Relaxed structures: P63mc CdSe(0001)A on P63/mmc MoSe2(0001)

4 cells of CdSe(0001)A on 7 of MoSe2(0001), with [1-210] along [5-4-10]; the film is strained by +1.2% and +1.2% in the plane and −1.0% along its normal. The learned potential PET-MAD placed the film on the substrate, for up to three pairs of terminations. DFT then relaxed up to 6 Å on each side of the interface, with the rest of the substrate held and the rest of the film rigid, and the same atoms of each slab alone.

The interface (28 Cd, 28 Mo and 84 Se atoms), relaxed in r2SCAN+rVV10:
140
Lattice="-1.655 8.5995 0 -6.6199 -5.733 0 0 0 61.44" pbc="T T F"
Se -6.615 -1.911 6.543
Se -3.305 -1.911 6.543
Se -4.96 0.955 6.543
Se -1.65 0.955 6.543
Se -6.615 3.822 6.543
Se -3.305 3.822 6.543
Se -1.65 6.688 6.543
Mo -6.617 -3.823 8.198
Mo -4.962 -0.956 8.198
Mo -1.652 -0.956 8.198
Mo -6.617 1.91 8.198
Mo -3.307 1.91 8.198
Mo -4.962 4.777 8.198
Mo -1.652 4.777 8.198
Se -6.617 -1.912 9.847
Se -3.307 -1.912 9.847
Se -4.962 0.954 9.847
Se -1.653 0.954 9.847
Se -6.617 3.821 9.847
Se -3.308 3.821 9.847
Se -1.653 6.687 9.847
Se -6.62 -3.822 13.132
Se -4.965 -0.955 13.132
Se -1.655 -0.956 13.132
Se -6.62 1.911 13.132
Se -3.31 1.911 13.132
Se -4.965 4.777 13.132
Se -1.655 4.777 13.132
Mo -6.62 -1.911 14.791
Mo -3.31 -1.911 14.791
Mo -4.965 0.956 14.791
Mo -1.655 0.955 14.791
Mo -6.62 3.822 14.791
Mo -3.31 3.822 14.791
Mo -1.655 6.689 14.791
Se -6.62 -3.822 16.45
Se -4.965 -0.955 16.45
Se -1.655 -0.956 16.45
Se -6.62 1.911 16.45
Se -3.31 1.911 16.45
Se -4.965 4.777 16.45
Se -1.655 4.777 16.45
Se -6.62 -1.911 19.695
Se -3.31 -1.911 19.695
Se -4.965 0.956 19.695
Se -1.655 0.955 19.695
Se -6.62 3.822 19.695
Se -3.31 3.822 19.695
Se -1.655 6.689 19.695
Mo -6.62 -3.822 21.354
Mo -4.965 -0.955 21.354
Mo -1.655 -0.956 21.354
Mo -6.62 1.911 21.354
Mo -3.31 1.911 21.354
Mo -4.965 4.777 21.354
Mo -1.655 4.777 21.354
Se -6.62 -1.911 23.013
Se -3.31 -1.911 23.013
Se -4.965 0.956 23.013
Se -1.655 0.955 23.013
Se -6.62 3.822 23.013
Se -3.31 3.822 23.013
Se -1.655 6.689 23.013
Se -6.61 -3.828 26.245
Se -4.953 -0.951 26.245
Se -1.644 -0.956 26.255
Se -6.614 1.909 26.257
Se -3.301 1.91 26.261
Se -4.951 4.78 26.25
Se -1.655 4.779 26.25
Mo -6.613 -1.913 27.891
Mo -3.301 -1.911 27.908
Mo -4.96 0.953 27.911
Mo -1.641 0.95 27.912
Mo -6.604 3.826 27.905
Mo -3.305 3.823 27.916
Mo -1.651 6.685 27.916
Se -4.967 -0.959 29.55
Se -6.599 -3.818 29.552
Se -1.648 -0.956 29.579
Se -6.618 1.915 29.569
Se -3.298 1.903 29.57
Se -4.956 4.789 29.571
Se -1.642 4.767 29.562
Cd -3.558 1.241 32.816
Cd -7.393 2.58 32.846
Cd -6.631 -1.432 32.922
Se -4.056 -1.288 32.974
Se -0.904 1.749 33.011
Se -4.954 3.409 32.953
Se -1.934 6.016 32.964
Cd -4.16 -1.142 35.611
Cd -5.014 3.23 35.588
Cd -1.765 6.064 35.604
Cd -0.901 1.756 35.686
Se -6.678 -1.567 36.462
Se -3.398 1.276 36.473
Se -7.498 2.705 36.469
Se -4.199 5.571 36.523
Cd -6.684 -1.593 39.13
Cd -3.374 1.274 39.13
Cd -7.511 2.707 39.13
Cd -4.202 5.574 39.13
Se -4.202 -1.115 39.96
Se -0.892 1.752 39.96
Se -5.029 3.185 39.96
Se -1.719 6.052 39.96
Cd -4.201 -1.114 42.62
Cd -0.891 1.752 42.62
Cd -5.029 3.185 42.62
Cd -1.719 6.052 42.62
Se -6.684 -1.592 43.45
Se -3.374 1.274 43.45
Se -7.511 2.708 43.45
Se -4.201 5.574 43.45
Cd -6.684 -1.593 46.108
Cd -3.374 1.274 46.108
Cd -7.511 2.707 46.108
Cd -4.202 5.574 46.108
Se -4.202 -1.115 46.938
Se -0.892 1.752 46.938
Se -5.029 3.185 46.938
Se -1.719 6.052 46.938
Cd -4.201 -1.114 49.598
Cd -0.891 1.752 49.598
Cd -5.029 3.185 49.598
Cd -1.719 6.052 49.598
Se -6.674 -1.591 50.351
Se -3.377 1.267 50.355
Se -4.208 5.581 50.353
Se -7.511 2.705 50.569
Cd -6.466 -1.551 52.976
Cd -3.449 1.064 52.978
Cd -4.329 5.741 52.981
Cd -7.493 2.702 53.286
Se -0.952 1.826 53.897
Se -4.912 3.208 53.916
Se -1.748 5.945 53.929
Se -4.199 -1.121 54.151
Cd -2.532 3.65 54.9

The strained slab of P63mc CdSe(0001)A alone (28 Cd and 28 Se atoms), relaxed in r2SCAN+rVV10:
56
Lattice="-1.655 8.5995 0 -6.6199 -5.733 0 0 0 35.84" pbc="T T F"
Se -4.067 -1.277 6.945
Se -4.954 3.407 6.948
Se -1.933 6.008 6.948
Cd -6.632 -1.43 6.977
Cd -3.555 1.245 6.976
Se -0.894 1.747 6.985
Cd -7.389 2.57 6.976
Cd -4.164 -1.149 9.582
Cd -5.007 3.244 9.585
Cd -1.769 6.046 9.585
Cd -0.888 1.757 9.666
Se -6.675 -1.571 10.462
Se -3.391 1.274 10.462
Se -7.495 2.695 10.462
Se -4.199 5.58 10.521
Cd -6.679 -1.592 13.125
Cd -3.369 1.274 13.125
Cd -7.507 2.707 13.125
Cd -4.197 5.574 13.125
Se -4.197 -1.114 13.954
Se -0.887 1.752 13.954
Se -5.024 3.186 13.954
Se -1.714 6.052 13.954
Cd -4.196 -1.114 16.614
Cd -0.886 1.752 16.614
Cd -5.024 3.186 16.614
Cd -1.714 6.052 16.614
Se -6.679 -1.592 17.444
Se -3.369 1.275 17.444
Se -7.507 2.708 17.444
Se -4.197 5.574 17.444
Cd -6.679 -1.592 20.103
Cd -3.369 1.274 20.103
Cd -7.507 2.707 20.103
Cd -4.197 5.574 20.103
Se -4.197 -1.114 20.933
Se -0.887 1.752 20.933
Se -5.024 3.186 20.933
Se -1.714 6.052 20.933
Cd -4.196 -1.114 23.592
Cd -0.886 1.752 23.592
Cd -5.024 3.186 23.592
Cd -1.714 6.052 23.592
Se -6.67 -1.591 24.346
Se -3.372 1.267 24.35
Se -4.203 5.581 24.347
Se -7.506 2.706 24.564
Cd -6.461 -1.551 26.97
Cd -3.444 1.065 26.972
Cd -4.324 5.741 26.976
Cd -7.488 2.702 27.28
Se -0.948 1.826 27.892
Se -4.907 3.209 27.911
Se -1.744 5.945 27.924
Se -4.195 -1.12 28.145
Cd -2.528 3.65 28.894

The interface (28 Cd, 28 Mo and 84 Se atoms), relaxed in r2SCAN+rVV10:
140
Lattice="-1.655 8.5995 0 -6.6199 -5.733 0 0 0 64" pbc="T T F"
Se -6.615 -1.911 7.47
Se -3.305 -1.911 7.47
Se -4.96 0.955 7.47
Se -1.65 0.955 7.47
Se -6.615 3.822 7.47
Se -3.305 3.822 7.47
Se -1.65 6.688 7.47
Mo -6.617 -3.823 9.125
Mo -4.962 -0.956 9.125
Mo -1.652 -0.956 9.125
Mo -6.617 1.91 9.125
Mo -3.307 1.91 9.125
Mo -4.962 4.777 9.125
Mo -1.652 4.777 9.125
Se -6.617 -1.912 10.774
Se -3.307 -1.912 10.774
Se -4.962 0.954 10.774
Se -1.653 0.954 10.774
Se -6.617 3.821 10.774
Se -3.308 3.821 10.774
Se -1.653 6.687 10.774
Se -6.62 -3.822 14.059
Se -4.965 -0.955 14.059
Se -1.655 -0.956 14.059
Se -6.62 1.911 14.059
Se -3.31 1.911 14.059
Se -4.965 4.777 14.059
Se -1.655 4.777 14.059
Mo -6.62 -1.911 15.718
Mo -3.31 -1.911 15.718
Mo -4.965 0.956 15.718
Mo -1.655 0.955 15.718
Mo -6.62 3.822 15.718
Mo -3.31 3.822 15.718
Mo -1.655 6.689 15.718
Se -6.62 -3.822 17.377
Se -4.965 -0.955 17.377
Se -1.655 -0.956 17.377
Se -6.62 1.911 17.377
Se -3.31 1.911 17.377
Se -4.965 4.777 17.377
Se -1.655 4.777 17.377
Se -6.62 -1.911 20.622
Se -3.31 -1.911 20.622
Se -4.965 0.956 20.622
Se -1.655 0.955 20.622
Se -6.62 3.822 20.622
Se -3.31 3.822 20.622
Se -1.655 6.689 20.622
Mo -6.62 -3.822 22.281
Mo -4.965 -0.955 22.281
Mo -1.655 -0.956 22.281
Mo -6.62 1.911 22.281
Mo -3.31 1.911 22.281
Mo -4.965 4.777 22.281
Mo -1.655 4.777 22.281
Se -6.62 -1.911 23.94
Se -3.31 -1.911 23.94
Se -4.965 0.956 23.94
Se -1.655 0.955 23.94
Se -6.62 3.822 23.94
Se -3.31 3.822 23.94
Se -1.655 6.689 23.94
Se -5.032 -2.868 27.189
Se -6.689 0.017 27.169
Se -3.378 0.016 27.184
Se -0.07 0.014 27.186
Se -5.022 2.889 27.192
Se -1.721 2.88 27.184
Se -3.392 5.756 27.19
Mo -6.691 -3.813 28.847
Mo -5.044 -0.95 28.823
Mo -1.727 -0.936 28.848
Mo -6.678 1.921 28.829
Mo -3.373 1.925 28.846
Mo -1.726 4.805 28.824
Mo -5.034 4.792 28.857
Se -5.04 -2.849 30.507
Se -6.688 0.014 30.49
Se -3.406 0.001 30.48
Se -0.049 0.003 30.487
Se -5.031 2.875 30.509
Se -1.722 2.91 30.479
Se -3.373 5.752 30.507
Se -1.795 1.01 33.025
Cd -6.147 -4.251 34.44
Cd -2.545 -1.185 34.435
Cd -3.346 2.754 34.43
Se -5.119 4.845 35.017
Cd -6.781 0.063 35.41
Se -4.298 0.52 35.583
Se -1.005 3.419 35.595
Se -1.79 7.721 35.597
Cd -5.136 4.858 37.829
Cd -4.288 0.564 38.205
Cd -1.007 3.405 38.213
Cd -1.843 7.741 38.214
Se -5.965 -4.221 38.954
Se -2.655 -1.355 38.954
Se -6.793 0.078 38.954
Se -3.483 2.945 38.954
Cd -5.965 -4.222 41.613
Cd -2.655 -1.355 41.613
Cd -6.793 0.078 41.613
Cd -3.483 2.944 41.613
Se -4.31 0.556 42.443
Se -1 3.422 42.443
Se -5.138 4.856 42.443
Se -1.828 7.722 42.443
Cd -4.31 0.556 45.102
Cd -1 3.423 45.102
Cd -5.137 4.856 45.102
Cd -1.827 7.723 45.102
Se -5.965 -4.221 45.932
Se -2.655 -1.355 45.932
Se -6.793 0.078 45.932
Se -3.483 2.945 45.932
Cd -5.965 -4.222 48.591
Cd -2.655 -1.355 48.591
Cd -6.793 0.078 48.591
Cd -3.483 2.944 48.591
Se -4.31 0.556 49.421
Se -1 3.422 49.421
Se -5.138 4.856 49.421
Se -1.828 7.722 49.421
Cd -4.311 0.556 52.082
Cd -0.999 3.421 52.075
Cd -5.145 4.856 52.076
Cd -1.826 7.729 52.075
Se -5.967 -4.22 52.855
Se -2.656 -1.356 52.925
Se -6.794 0.079 52.923
Se -3.485 2.944 52.924
Cd -5.967 -4.218 55.52
Cd -2.314 -1.75 55.52
Cd -7.309 -0.022 55.518
Cd -3.312 3.441 55.517
Se -0.962 3.377 56.569
Se -5.2 4.845 56.564
Se -1.807 7.782 56.564

The strained slab of P63mc CdSe(0001)A alone (28 Cd and 28 Se atoms), relaxed in r2SCAN+rVV10:
56
Lattice="-1.655 8.5995 0 -6.6199 -5.733 0 0 0 38.4" pbc="T T F"
Se -1.843 1.035 7.331
Cd -6.252 -4.27 8.888
Cd -2.582 -1.092 8.884
Cd -3.318 2.737 8.887
Se -5.152 4.861 9.474
Cd -6.812 0.08 9.997
Se -4.328 0.56 10.081
Se -1.018 3.422 10.089
Se -1.845 7.729 10.084
Cd -5.152 4.867 12.264
Cd -4.293 0.571 12.705
Cd -1.026 3.401 12.712
Cd -1.865 7.756 12.707
Se -5.981 -4.214 13.436
Se -2.671 -1.348 13.436
Se -6.809 0.086 13.436
Se -3.499 2.952 13.436
Cd -5.981 -4.215 16.095
Cd -2.672 -1.348 16.095
Cd -6.809 0.085 16.095
Cd -3.499 2.952 16.095
Se -4.327 0.563 16.925
Se -1.017 3.43 16.925
Se -5.154 4.863 16.925
Se -1.844 7.729 16.925
Cd -4.326 0.563 19.585
Cd -1.016 3.43 19.585
Cd -5.154 4.863 19.585
Cd -1.844 7.73 19.585
Se -5.981 -4.214 20.415
Se -2.671 -1.348 20.415
Se -6.809 0.086 20.415
Se -3.499 2.952 20.415
Cd -5.981 -4.215 23.073
Cd -2.672 -1.348 23.073
Cd -6.809 0.085 23.073
Cd -3.499 2.952 23.073
Se -4.327 0.563 23.904
Se -1.017 3.43 23.904
Se -5.154 4.863 23.904
Se -1.844 7.729 23.904
Cd -4.327 0.563 26.565
Cd -1.015 3.428 26.558
Cd -5.161 4.863 26.558
Cd -1.842 7.736 26.558
Se -5.984 -4.213 27.338
Se -2.672 -1.348 27.407
Se -6.811 0.086 27.406
Se -3.501 2.952 27.406
Cd -5.983 -4.211 30.002
Cd -2.33 -1.743 30.003
Cd -7.325 -0.015 30.001
Cd -3.329 3.449 30
Se -5.216 4.852 31.047
Se -1.823 7.789 31.047
Se -0.979 3.384 31.051
